Relaxed structures from a DFT study of these cases:
- the reaction Mo(CO)6 → Mo(CO)5* + CO at a full inhibitor layer of bis(dimethylamino)dimethylsilane (bound by SiMe2(NMe2)2 + H* → SiC4H12N* + C2H7N; 2.1 per nm²), less one molecule per cell, on amorphous SiO2 with 4.1 OH per nm²
- Mo(CO)6 adsorbed on a full inhibitor layer of bis(dimethylamino)dimethylsilane (bound by SiMe2(NMe2)2 + H* → SiC4H12N* + C2H7N; 2.1 per nm²), less one molecule per cell, on amorphous SiO2 with 4.1 OH per nm²
- the reaction [C4H12NSi]* + Mo(CO)6 → [C4H12NSi]Mo(CO)5* + CO at a full inhibitor layer of bis(dimethylamino)dimethylsilane (bound by SiMe2(NMe2)2 + H* → SiC4H12N* + C2H7N; 2.1 per nm²), less one molecule per cell, on amorphous SiO2 with 4.1 OH per nm²
- the reaction Mo(CO)6 → Mo(CO)5* + CO at a full inhibitor layer of bis(dimethylamino)dimethylsilane (bound by SiMe2(NMe2)2 + H* → SiC4H12N* + C2H7N; 2.1 per nm²) on amorphous SiO2 with 4.1 OH per nm²
- Mo(CO)6 adsorbed on a full inhibitor layer of bis(dimethylamino)dimethylsilane (bound by SiMe2(NMe2)2 + H* → SiC4H12N* + C2H7N; 2.1 per nm²) on amorphous SiO2 with 4.1 OH per nm²
- the reaction [C4H12NSi]* + Mo(CO)6 → [C4H12NSi]Mo(CO)5* + CO at a full inhibitor layer of bis(dimethylamino)dimethylsilane (bound by SiMe2(NMe2)2 + H* → SiC4H12N* + C2H7N; 2.1 per nm²) on amorphous SiO2 with 4.1 OH per nm²

They can include metastable forms and reference structures, such as a clean host or a free molecule. Learned potentials proposed many of the starting structures, and made any amorphous part.

A slab (C14H34MoN2O66Si31), relaxed in r2SCAN+rVV10 with the first 34 atoms held:
148
Lattice="12.0481 0 0 -0.1842 12.0409 0 0 0 30" pbc="T T F"
H 6.495 8.504 6
H 1.397 2.37 6.221
H 5.891 4.253 6.189
H 11.44 11.547 6.236
O 0.269 11.591 6.618
O 0.771 2.226 6.933
O 8.161 3.645 7.092
H 10.633 4.226 7.212
Si 6.606 3.958 7.436
Si 6.571 8.685 7.449
Si 0.771 0.764 7.654
O 7.192 10.182 7.744
H 2.94 4.14 7.884
Si 9.444 3.98 8.027
O 5.941 2.668 8.148
O 7.549 7.546 8.092
O 5.076 8.57 8.086
O 2.237 0.405 8.21
O 6.488 5.182 8.481
O 9.145 0.083 8.704
O 11.695 0.874 8.784
O 9.067 5.368 8.81
O 3.884 10.753 8.875
O 9.703 2.679 8.951
Si 7.654 6.183 8.968
Si 7.948 10.878 9.001
Si 3.326 0.06 9.346
Si 10.2 1.178 9.301
Si 4.285 9.267 9.312
O 8.806 9.659 9.647
O 2.968 8.441 9.835
O 6.863 11.426 10.101
O 5.329 9.28 10.562
O 2.308 11.819 10.685
Si 3.019 4.295 9.332
O 3.006 5.89 9.474
O 4.472 1.164 9.661
Si 5.366 2.514 9.663
O 4.392 3.749 9.99
O 1.816 3.581 10.152
O 7.32 6.454 10.523
Si 2.849 7.024 10.582
O 6.559 2.622 10.77
O 10.344 1.079 10.899
Si 9.192 9.487 11.223
O 1.407 6.795 11.296
O 11.746 3.258 11.543
O 10.661 10.038 11.532
O 4.135 7.034 11.584
Si 1.316 3.306 11.671
O 9.017 7.971 11.73
Si 7.09 11.491 11.707
O 9.065 3.163 11.829
Si 10.487 2.325 11.921
Si 4.973 8.4 11.918
O 7.966 0.857 12.035
Si 7.601 2.422 11.993
Si 7.672 7.092 11.961
Si 2.009 0.279 12.144
O 8.146 10.349 12.107
O 1.972 1.916 12.224
O 0.323 11.814 12.378
O 6.415 7.976 12.506
O 1.715 4.574 12.635
O 5.842 11.354 12.725
Si 1.183 6.118 12.76
Si 11.405 10.621 12.848
O 3.997 9.254 12.875
O 7.968 5.977 13.069
O 2.764 11.601 13.251
O 10.755 1.815 13.408
O 11.732 6.101 13.386
O 0.227 9.362 13.377
O 7.059 2.79 13.468
H 9.317 3.878 13.57
O 1.947 7.184 13.739
O 10.347 11.266 13.917
Si 3.377 10.277 13.966
Si 1.146 8.475 14.378
H 7.982 10.382 14.399
Si 5.95 11.33 14.381
Si 10.294 0.742 14.537
O 9.316 4.233 14.469
Si 8.596 5.685 14.532
O 8.731 1.08 14.815
O 6.197 0.794 14.934
Si 7.343 1.933 14.856
Si 11.311 6.473 14.941
O 9.726 6.796 14.923
O 2.291 9.492 14.896
O 7.143 10.358 14.871
H 4.749 6.539 14.969
H 5.666 8.047 14.981
O 4.566 10.724 14.952
H 1.474 2.838 15.224
H 2.424 4.311 15.444
O 0.107 7.796 15.425
C 5.201 7.292 15.619
O 7.478 5.634 15.681
O 11.192 0.865 15.849
O 11.634 5.266 15.933
C 1.854 3.54 15.97
H 7.284 3.827 16.042
O 2.257 0.296 16.087
O 7.163 2.869 16.145
H 4.407 7.78 16.185
H 11.253 1.748 16.326
H 2.558 3.003 16.608
Si 6.526 6.58 16.699
H 7.945 8.58 16.672
Si 0.464 4.305 16.925
H 9.643 4.069 17.043
H 4.024 5.3 16.96
C 2.496 12.008 17.093
H 4.834 3.785 17.405
C 7.645 7.861 17.437
N 11.425 3.033 17.458
C 4.645 4.823 17.718
C 10.058 3.424 17.814
O 6.243 11.521 17.764
H 9.424 2.536 17.88
N 5.875 5.566 17.906
H 8.556 7.427 17.856
H 1.68 6.141 18.04
O 2.896 8.366 18.008
H 0.969 1.884 18.228
H 7.137 8.415 18.23
C 5.171 11.489 18.15
C 3.048 9.455 18.317
C 1.033 5.325 18.367
C 11.997 2.169 18.496
H 11.408 1.253 18.579
H 6.998 3.964 18.729
H 4.072 4.794 18.651
H 10.016 3.946 18.781
H 0.179 5.769 18.885
Mo 3.252 11.408 18.912
C 6.705 5 18.954
H 1.593 4.728 19.091
H 7.612 5.59 19.088
C 3.545 1.318 19.538
H -0.028 2.656 19.48
C 1.364 11.306 19.699
O 3.562 2.399 19.908
H 6.165 4.994 19.909
O 0.317 11.245 20.152
C 4.028 10.784 20.705
O 4.461 10.432 21.701

A slab (C8H34N2O60Si31), relaxed in r2SCAN+rVV10 with the first 34 atoms held:
135
Lattice="12.0481 0 0 -0.1842 12.0409 0 0 0 27.5" pbc="T T F"
H 6.495 8.504 6
H 1.397 2.37 6.221
H 5.891 4.253 6.189
H 11.44 11.547 6.235
O 0.269 11.591 6.618
O 0.771 2.226 6.933
O 8.161 3.645 7.092
H 10.633 4.226 7.212
Si 6.606 3.958 7.436
Si 6.571 8.685 7.449
Si 0.771 0.764 7.654
O 7.192 10.182 7.743
H 2.94 4.14 7.884
Si 9.444 3.98 8.027
O 5.941 2.668 8.148
O 7.549 7.546 8.092
O 5.076 8.57 8.086
O 2.237 0.405 8.21
O 6.488 5.182 8.481
O 9.145 0.083 8.704
O 11.695 0.874 8.784
O 9.067 5.368 8.81
O 3.884 10.753 8.875
O 9.703 2.679 8.951
Si 7.654 6.183 8.968
Si 7.948 10.878 9
Si 3.326 0.06 9.347
Si 10.2 1.178 9.301
Si 4.285 9.267 9.312
O 8.806 9.659 9.647
O 2.968 8.441 9.835
O 6.863 11.426 10.101
O 5.329 9.28 10.562
O 2.308 11.819 10.685
Si 3.023 4.295 9.33
O 3.016 5.89 9.471
O 4.472 1.163 9.661
Si 5.367 2.512 9.663
O 4.392 3.746 9.992
O 1.815 3.583 10.146
O 7.314 6.457 10.522
Si 2.85 7.024 10.578
O 6.557 2.618 10.775
O 10.341 1.078 10.899
Si 9.188 9.484 11.222
O 1.403 6.797 11.279
O 11.738 3.261 11.53
O 10.657 10.035 11.524
O 4.129 7.036 11.589
Si 1.308 3.308 11.662
O 9.011 7.969 11.732
Si 7.089 11.488 11.708
O 9.061 3.161 11.834
Si 10.484 2.326 11.917
Si 4.968 8.403 11.92
O 7.97 0.852 12.037
Si 7.599 2.415 11.997
Si 7.665 7.092 11.961
Si 2.003 0.281 12.141
O 8.143 10.344 12.109
O 1.962 1.918 12.22
O 0.317 11.812 12.364
O 6.406 7.97 12.516
O 1.699 4.577 12.627
Si 1.167 6.122 12.741
O 5.845 11.357 12.731
Si 11.402 10.618 12.838
O 3.989 9.261 12.87
O 7.973 5.972 13.062
O 11.707 6.121 13.346
O 2.744 11.61 13.267
O 10.763 1.819 13.403
O 0.221 9.358 13.367
O 7.059 2.775 13.475
H 9.302 3.864 13.573
O 1.933 7.178 13.728
O 10.35 11.264 13.909
Si 3.367 10.279 13.969
Si 1.137 8.471 14.37
H 7.975 10.367 14.415
Si 5.946 11.322 14.389
Si 10.312 0.74 14.531
O 9.299 4.22 14.472
Si 8.582 5.674 14.531
O 8.752 1.076 14.823
Si 7.36 1.922 14.863
Si 11.311 6.457 14.916
O 9.724 6.764 14.947
O 2.279 9.488 14.889
O 7.133 10.34 14.881
O 4.557 10.725 14.949
O 6.219 0.78 14.953
H 1.48 2.809 15.086
H 4.582 6.449 15.208
H 5.466 7.975 15.151
H 2.52 4.213 15.335
O 0.095 7.784 15.411
O 7.44 5.632 15.655
O 11.232 0.856 15.829
C 1.906 3.468 15.847
C 5.085 7.2 15.822
O 11.688 5.224 15.86
H 7.289 3.82 16.039
O 7.193 2.861 16.152
H 11.319 1.737 16.307
H 2.575 2.87 16.47
H 4.346 7.67 16.475
H 7.877 8.541 16.665
Si 0.558 4.276 16.827
Si 6.524 6.507 16.763
H 9.74 4.037 17.029
H 4.118 5.061 17.152
N 11.537 3.02 17.426
C 7.642 7.817 17.448
H 5.027 3.595 17.563
C 10.177 3.411 17.804
H 1.813 6.151 17.827
H 8.588 7.411 17.814
H 9.549 2.521 17.903
C 4.806 4.625 17.875
N 6.009 5.428 17.983
H 1.105 1.885 18.178
C 1.191 5.34 18.213
H 7.161 8.359 18.266
C 0.091 2.171 18.462
H 11.556 1.253 18.569
H 7.248 3.877 18.726
H 10.153 3.952 18.761
H 4.292 4.583 18.843
H 0.359 5.797 18.756
H 1.79 4.773 18.927
C 6.935 4.902 18.969
H 7.827 5.526 19.031
H 0.126 2.674 19.437
H 6.47 4.884 19.962

A slab (C8H34N2O60Si31), relaxed in r2SCAN+rVV10 with the first 34 atoms held:
135
Lattice="12.0481 0 0 -0.1842 12.0409 0 0 0 27.5" pbc="T T F"
H 6.495 8.504 6
H 1.397 2.37 6.221
H 5.891 4.253 6.189
H 11.44 11.547 6.235
O 0.269 11.591 6.618
O 0.771 2.226 6.933
O 8.161 3.645 7.092
H 10.633 4.226 7.212
Si 6.606 3.958 7.436
Si 6.571 8.685 7.449
Si 0.771 0.764 7.654
O 7.192 10.182 7.743
H 2.94 4.14 7.884
Si 9.444 3.98 8.027
O 5.941 2.668 8.148
O 7.549 7.546 8.092
O 5.076 8.57 8.086
O 2.237 0.405 8.21
O 6.488 5.182 8.481
O 9.145 0.083 8.704
O 11.695 0.874 8.784
O 9.067 5.368 8.81
O 3.884 10.753 8.875
O 9.703 2.679 8.951
Si 7.654 6.183 8.968
Si 7.948 10.878 9
Si 3.326 0.06 9.347
Si 10.2 1.178 9.301
Si 4.285 9.267 9.312
O 8.806 9.659 9.647
O 2.968 8.441 9.835
O 6.863 11.426 10.101
O 5.329 9.28 10.562
O 2.308 11.819 10.685
Si 3.023 4.295 9.33
O 3.016 5.889 9.471
O 4.473 1.163 9.661
Si 5.367 2.512 9.664
O 4.392 3.746 9.992
O 1.814 3.582 10.144
O 7.315 6.456 10.523
Si 2.85 7.024 10.578
O 6.557 2.618 10.776
O 10.341 1.078 10.899
Si 9.188 9.483 11.222
O 1.402 6.797 11.278
O 11.738 3.261 11.529
O 10.657 10.036 11.523
O 4.129 7.036 11.588
Si 1.308 3.308 11.66
O 9.01 7.969 11.732
Si 7.088 11.489 11.708
O 9.06 3.161 11.835
Si 10.484 2.326 11.917
Si 4.968 8.403 11.921
O 7.972 0.852 12.036
Si 7.599 2.415 11.998
Si 7.665 7.091 11.962
Si 2.003 0.281 12.141
O 8.141 10.343 12.109
O 1.962 1.919 12.219
O 0.317 11.812 12.363
O 6.406 7.97 12.516
O 1.7 4.578 12.624
Si 1.167 6.123 12.739
O 5.844 11.358 12.729
Si 11.403 10.618 12.836
O 3.99 9.262 12.87
O 7.973 5.972 13.063
O 11.708 6.12 13.346
O 2.745 11.611 13.267
O 10.764 1.819 13.403
O 0.221 9.357 13.365
O 7.059 2.773 13.477
H 9.302 3.865 13.58
O 1.934 7.179 13.725
O 10.349 11.264 13.906
Si 3.367 10.28 13.97
Si 1.137 8.471 14.368
H 7.957 10.334 14.368
Si 5.947 11.321 14.388
Si 10.313 0.739 14.531
O 9.296 4.222 14.478
Si 8.58 5.676 14.534
O 8.755 1.079 14.825
Si 7.361 1.922 14.866
Si 11.311 6.458 14.915
O 9.724 6.766 14.945
O 2.279 9.488 14.887
O 7.137 10.34 14.871
O 4.558 10.726 14.948
O 6.222 0.777 14.956
H 1.5 2.839 15.064
H 4.571 6.426 15.226
H 5.44 7.959 15.153
H 2.537 4.241 15.334
O 0.096 7.785 15.409
O 7.437 5.637 15.657
O 11.237 0.852 15.827
C 1.922 3.49 15.834
C 5.072 7.185 15.832
O 11.688 5.225 15.86
H 7.29 3.819 16.042
O 7.192 2.86 16.155
H 11.335 1.732 16.301
H 2.589 2.885 16.452
H 4.334 7.651 16.487
H 7.854 8.557 16.661
Si 0.571 4.284 16.821
Si 6.522 6.507 16.768
H 9.753 4.012 17.031
H 4.129 5.041 17.174
N 11.563 3.017 17.422
C 7.629 7.83 17.445
H 5.052 3.586 17.594
C 10.201 3.394 17.807
H 1.813 6.171 17.818
H 8.58 7.437 17.81
H 9.585 2.496 17.912
C 4.823 4.616 17.898
N 6.019 5.43 17.995
H 1.143 1.891 18.159
C 1.202 5.352 18.206
H 7.143 8.366 18.263
C 0.129 2.169 18.451
H 11.601 1.247 18.559
H 7.275 3.896 18.747
H 10.176 3.937 18.762
H 0.369 5.798 18.755
H 4.312 4.578 18.869
H 1.812 4.79 18.916
C 6.952 4.92 18.983
H 7.838 5.553 19.04
H 0.168 2.669 19.428
H 6.489 4.904 19.977

A slab (C14H34MoN2O66Si31), relaxed in r2SCAN+rVV10 with the first 34 atoms held:
148
Lattice="12.0481 0 0 -0.1842 12.0409 0 0 0 30" pbc="T T F"
H 6.495 8.504 6
H 1.397 2.37 6.221
H 5.891 4.253 6.189
H 11.44 11.547 6.235
O 0.269 11.591 6.618
O 0.771 2.226 6.933
O 8.161 3.645 7.092
H 10.633 4.226 7.212
Si 6.606 3.958 7.436
Si 6.571 8.685 7.449
Si 0.771 0.764 7.654
O 7.192 10.182 7.744
H 2.94 4.14 7.884
Si 9.444 3.98 8.027
O 5.941 2.668 8.148
O 7.549 7.546 8.092
O 5.076 8.57 8.086
O 2.237 0.405 8.21
O 6.488 5.182 8.481
O 9.145 0.083 8.704
O 11.695 0.874 8.784
O 9.067 5.368 8.81
O 3.884 10.753 8.875
O 9.703 2.679 8.951
Si 7.654 6.183 8.968
Si 7.948 10.878 9.001
Si 3.326 0.06 9.346
Si 10.2 1.178 9.301
Si 4.285 9.267 9.312
O 8.806 9.659 9.647
O 2.968 8.441 9.835
O 6.863 11.426 10.101
O 5.329 9.28 10.562
O 2.308 11.819 10.685
Si 3.003 4.285 9.328
O 2.967 5.877 9.489
O 4.474 1.164 9.663
Si 5.361 2.518 9.662
O 4.378 3.748 9.989
O 1.794 3.535 10.11
O 7.317 6.45 10.525
Si 2.829 7.028 10.583
O 6.552 2.637 10.775
O 10.373 1.097 10.897
Si 9.181 9.48 11.227
O 1.384 6.835 11.298
O 10.651 10.029 11.533
Si 1.321 3.301 11.645
O 11.746 3.276 11.58
O 4.121 7.03 11.581
O 9.004 7.964 11.735
Si 7.109 11.509 11.707
O 8.031 0.865 11.95
Si 10.491 2.327 11.936
O 9.065 3.172 11.859
Si 4.968 8.39 11.909
Si 7.606 2.41 11.982
Si 7.659 7.085 11.968
Si 2.008 0.278 12.143
O 8.128 10.338 12.109
O 1.968 1.913 12.211
O 0.329 11.794 12.377
O 1.771 4.592 12.549
O 6.4 7.967 12.512
Si 1.201 6.112 12.749
O 4.008 9.279 12.845
Si 11.42 10.59 12.842
O 5.894 11.486 12.784
O 7.94 5.973 13.083
O 0.248 9.327 13.348
O 2.77 11.619 13.261
O 10.756 1.791 13.417
O 11.771 6.036 13.413
O 7.015 2.685 13.466
H 9.317 3.925 13.528
O 1.971 7.166 13.731
O 10.377 11.226 13.929
Si 3.378 10.276 13.95
O 9.305 4.237 14.444
Si 1.166 8.455 14.365
Si 5.965 11.345 14.431
Si 10.295 0.7 14.53
Si 8.6 5.697 14.539
H 0.731 2.921 14.608
H 8.04 10.515 14.617
O 8.694 0.953 14.707
Si 7.391 1.902 14.865
H 2.196 3.886 14.89
Si 11.321 6.458 14.949
O 9.745 6.807 14.872
O 2.308 9.474 14.87
O 7.136 10.349 14.9
O 4.578 10.71 14.928
O 6.198 0.785 15.147
H 5.542 7.929 15.173
C 1.438 3.265 15.365
O 0.125 7.782 15.411
O 7.515 5.656 15.726
H 4.595 6.533 15.705
H 1.938 2.383 15.762
O 11.1 0.852 15.889
H 7.402 3.851 16.024
O 11.58 5.287 16.005
C 5.247 7.34 16.046
O 7.401 2.882 16.123
O 4.408 3.992 16.293
H 8.254 8.626 16.306
O 1.909 11.968 16.345
H 11.202 1.737 16.384
C 3.132 0.343 16.602
C 4.571 2.931 16.694
Si 0.509 4.156 16.686
H 4.682 7.999 16.707
Si 6.791 6.702 16.847
H 9.701 4.023 17.233
C 8.031 8.039 17.197
Mo 4.896 1.021 17.35
H 2.172 5.797 17.419
N 11.508 2.972 17.45
H 8.974 7.646 17.582
C 8.844 11.46 17.705
C 1.589 5.021 17.921
H 7.614 8.714 17.947
C 5.09 11.141 17.941
H 1.137 1.833 18.048
C 10.219 3.422 17.978
H 9.592 2.558 18.209
H 4.373 5.93 18.166
N 6.462 5.805 18.261
O 5.266 10.071 18.309
C 0.167 2.142 18.438
H 2.29 4.341 18.409
C 6.524 1.579 18.457
H 11.639 1.237 18.642
O 9.529 11.181 18.555
H 0.991 5.506 18.697
H 8.509 5.622 18.699
H 10.335 4.01 18.899
C 5.155 5.612 18.85
C 3.896 1.346 18.973
H 4.981 4.554 19.092
O 7.337 1.851 19.217
C 7.539 5.443 19.164
H 0.329 2.675 19.383
H 7.491 4.382 19.432
H 5.05 6.184 19.783
O 3.295 1.562 19.938
H 7.499 6.028 20.093

A slab (C13H34MoN2O65Si31), relaxed in r2SCAN+rVV10 with the first 34 atoms held:
146
Lattice="12.0481 0 0 -0.1842 12.0409 0 0 0 30" pbc="T T F"
H 6.495 8.504 6
H 1.397 2.37 6.221
H 5.891 4.253 6.189
H 11.44 11.547 6.235
O 0.269 11.591 6.618
O 0.771 2.226 6.933
O 8.161 3.645 7.092
H 10.633 4.226 7.212
Si 6.606 3.958 7.436
Si 6.571 8.685 7.449
Si 0.771 0.764 7.654
O 7.192 10.182 7.744
H 2.94 4.14 7.884
Si 9.444 3.98 8.027
O 5.941 2.668 8.148
O 7.549 7.546 8.092
O 5.076 8.57 8.086
O 2.237 0.405 8.21
O 6.488 5.182 8.481
O 9.145 0.083 8.704
O 11.695 0.874 8.784
O 9.067 5.368 8.81
O 3.884 10.753 8.875
O 9.703 2.679 8.951
Si 7.654 6.183 8.968
Si 7.948 10.878 9.001
Si 3.326 0.06 9.346
Si 10.2 1.178 9.301
Si 4.285 9.267 9.312
O 8.806 9.659 9.647
O 2.968 8.441 9.835
O 6.863 11.426 10.101
O 5.329 9.28 10.562
O 2.308 11.819 10.685
Si 3.003 4.285 9.329
O 2.969 5.877 9.489
O 4.474 1.163 9.662
Si 5.361 2.517 9.662
O 4.378 3.747 9.99
O 1.794 3.536 10.111
O 7.316 6.45 10.525
Si 2.83 7.028 10.583
O 6.552 2.633 10.774
O 10.372 1.096 10.897
Si 9.182 9.48 11.227
O 1.384 6.834 11.297
O 10.651 10.031 11.531
Si 1.321 3.301 11.647
O 11.746 3.273 11.582
O 4.121 7.031 11.581
O 9.004 7.964 11.735
Si 7.109 11.509 11.707
Si 10.489 2.326 11.936
O 9.064 3.173 11.855
Si 4.968 8.391 11.91
O 8.031 0.864 11.956
Si 7.606 2.41 11.981
Si 7.66 7.085 11.968
Si 2.009 0.279 12.143
O 8.127 10.337 12.11
O 1.971 1.914 12.211
O 0.328 11.798 12.378
O 1.77 4.592 12.55
O 6.402 7.968 12.512
Si 1.2 6.113 12.748
O 4.01 9.279 12.847
Si 11.418 10.595 12.842
O 5.893 11.483 12.781
O 7.939 5.972 13.082
O 0.247 9.333 13.349
O 2.769 11.618 13.26
O 10.744 1.791 13.419
O 11.77 6.037 13.411
O 7.016 2.687 13.464
H 9.318 3.925 13.532
O 1.969 7.169 13.729
O 10.367 11.229 13.922
Si 3.378 10.276 13.951
O 9.299 4.236 14.449
Si 1.164 8.458 14.365
Si 5.964 11.349 14.428
Si 10.29 0.7 14.535
Si 8.597 5.698 14.54
H 8.022 10.459 14.514
H 0.738 2.921 14.615
O 8.691 0.961 14.732
Si 7.384 1.909 14.867
H 2.195 3.898 14.897
Si 11.32 6.459 14.948
O 9.744 6.808 14.868
O 2.309 9.474 14.87
O 7.147 10.369 14.905
O 4.578 10.713 14.929
O 6.191 0.79 15.142
H 5.54 7.93 15.155
C 1.442 3.272 15.373
O 0.123 7.783 15.409
O 7.511 5.663 15.726
H 4.594 6.538 15.696
H 1.95 2.395 15.772
O 11.107 0.847 15.885
H 7.386 3.86 16.024
O 11.579 5.289 16.003
C 5.244 7.347 16.031
O 7.379 2.891 16.123
O 4.403 3.992 16.319
H 8.275 8.618 16.295
O 1.895 11.974 16.334
H 11.201 1.728 16.381
C 3.114 0.351 16.601
C 4.568 2.927 16.709
Si 0.506 4.159 16.691
H 4.676 8.011 16.685
Si 6.785 6.714 16.842
H 9.699 4.032 17.22
C 8.031 8.046 17.189
Mo 4.883 1.01 17.352
H 2.164 5.803 17.429
N 11.501 2.977 17.451
H 8.964 7.644 17.59
C 1.579 5.027 17.929
H 7.618 8.739 17.925
C 5.033 11.121 17.941
C 10.21 3.431 17.97
H 1.123 1.831 18.059
H 9.581 2.568 18.198
H 4.359 5.967 18.162
N 6.447 5.817 18.253
O 5.176 10.049 18.315
C 6.535 1.534 18.444
C 0.15 2.143 18.442
H 2.278 4.348 18.423
H 11.616 1.24 18.638
H 0.977 5.512 18.701
H 8.492 5.597 18.682
C 5.14 5.642 18.846
H 10.322 4.02 18.89
C 3.895 1.343 18.981
H 4.954 4.588 19.092
C 7.521 5.429 19.148
O 7.367 1.782 19.191
H 0.307 2.673 19.389
H 7.457 4.367 19.406
H 5.043 6.219 19.777
O 3.299 1.566 19.946
H 7.494 6.006 20.083

A slab (C14H34MoN2O66Si31), relaxed in r2SCAN+rVV10 with the first 34 atoms held:
148
Lattice="12.0481 0 0 -0.1842 12.0409 0 0 0 30" pbc="T T F"
H 6.495 8.504 6
H 1.397 2.37 6.221
H 5.891 4.253 6.189
H 11.44 11.547 6.235
O 0.269 11.591 6.618
O 0.771 2.226 6.933
O 8.161 3.645 7.092
H 10.633 4.226 7.212
Si 6.606 3.958 7.436
Si 6.571 8.685 7.449
Si 0.771 0.764 7.654
O 7.192 10.182 7.744
H 2.94 4.14 7.884
Si 9.444 3.98 8.027
O 5.941 2.668 8.148
O 7.549 7.546 8.092
O 5.076 8.57 8.086
O 2.237 0.405 8.21
O 6.488 5.182 8.481
O 9.145 0.083 8.704
O 11.695 0.874 8.784
O 9.067 5.368 8.81
O 3.884 10.753 8.875
O 9.703 2.679 8.951
Si 7.654 6.183 8.968
Si 7.948 10.878 9.001
Si 3.326 0.06 9.346
Si 10.2 1.178 9.301
Si 4.285 9.267 9.312
O 8.806 9.659 9.647
O 2.968 8.441 9.835
O 6.863 11.426 10.101
O 5.329 9.28 10.562
O 2.308 11.819 10.685
Si 3.02 4.294 9.331
O 3.006 5.888 9.479
O 4.472 1.164 9.66
Si 5.366 2.513 9.662
O 4.392 3.748 9.991
O 1.815 3.573 10.141
O 7.326 6.441 10.53
Si 2.846 7.026 10.584
O 6.563 2.62 10.765
O 10.351 1.088 10.899
Si 9.191 9.481 11.223
O 1.405 6.799 11.299
O 11.745 3.275 11.543
O 10.662 10.025 11.526
O 4.13 7.038 11.59
Si 1.318 3.308 11.663
O 9.014 7.964 11.734
Si 7.094 11.493 11.707
O 9.065 3.17 11.837
Si 10.491 2.335 11.92
Si 4.967 8.406 11.918
O 7.982 0.857 12.025
Si 7.605 2.418 11.987
Si 7.668 7.09 11.966
Si 2.005 0.277 12.144
O 8.143 10.343 12.105
O 1.958 1.913 12.218
O 0.325 11.794 12.379
O 6.412 7.98 12.497
O 1.739 4.574 12.62
O 5.851 11.376 12.732
Si 1.195 6.112 12.762
Si 11.399 10.607 12.847
O 3.999 9.269 12.869
O 7.947 5.993 13.103
O 2.762 11.621 13.263
O 10.763 1.823 13.405
O 11.749 6.063 13.397
O 0.201 9.344 13.397
O 7.05 2.78 13.459
H 9.281 3.861 13.609
O 1.952 7.185 13.738
O 10.325 11.264 13.891
Si 3.377 10.289 13.968
Si 1.145 8.47 14.39
H 8.002 10.439 14.383
Si 5.952 11.347 14.392
Si 10.302 0.738 14.526
O 9.245 4.211 14.511
Si 8.585 5.69 14.558
O 8.743 1.097 14.813
Si 7.35 1.938 14.851
O 9.752 6.762 14.926
H 6.045 8.283 14.878
O 2.286 9.501 14.879
O 7.17 10.394 14.868
O 4.57 10.734 14.946
O 6.204 0.805 14.958
Si 11.338 6.434 14.955
H 4.955 6.904 15.042
H 1.443 2.838 15.071
H 2.481 4.223 15.418
O 0.119 7.764 15.432
C 5.507 7.667 15.598
O 7.481 5.697 15.744
O 11.215 0.83 15.825
C 1.856 3.451 15.876
O 11.654 5.221 15.946
H 7.352 3.833 16.019
O 7.158 2.891 16.131
H 4.797 8.313 16.111
H 11.29 1.705 16.329
H 2.511 2.815 16.476
Si 6.755 6.876 16.702
H 8.313 8.767 16.734
Si 0.503 4.213 16.885
H 5.21 4.363 16.878
H 9.679 3.97 17.035
H 4.097 5.753 16.957
N 11.467 2.941 17.429
H 9.068 7.318 17.395
C 8.146 7.902 17.379
C 4.821 5.163 17.517
O 2.331 8.361 17.689
C 10.108 3.336 17.809
H 9.477 2.447 17.901
C 4.733 1.577 18.027
H 1.766 5.992 18.021
N 5.91 6.036 18.022
O 5.975 10.422 18.011
H 1.03 1.796 18.183
H 7.186 4.336 18.262
C 1.135 5.166 18.342
C 3.268 8.07 18.285
H 4.304 4.703 18.361
H 7.96 8.275 18.384
C 0.016 2.082 18.465
C 5.653 9.43 18.49
H 11.478 1.165 18.561
O 5.688 1.479 18.613
H 10.086 3.87 18.769
C 6.833 5.202 18.832
H 0.314 5.592 18.925
H 1.723 4.533 19.011
H 7.69 5.794 19.152
H 0.048 2.578 19.443
Mo 4.917 7.781 19.438
H 6.315 4.838 19.721
C 4.003 6.284 20.496
C 6.538 7.753 20.69
C 4.088 9.048 20.689
O 3.443 5.511 21.13
O 7.415 7.816 21.425
O 3.602 9.791 21.423
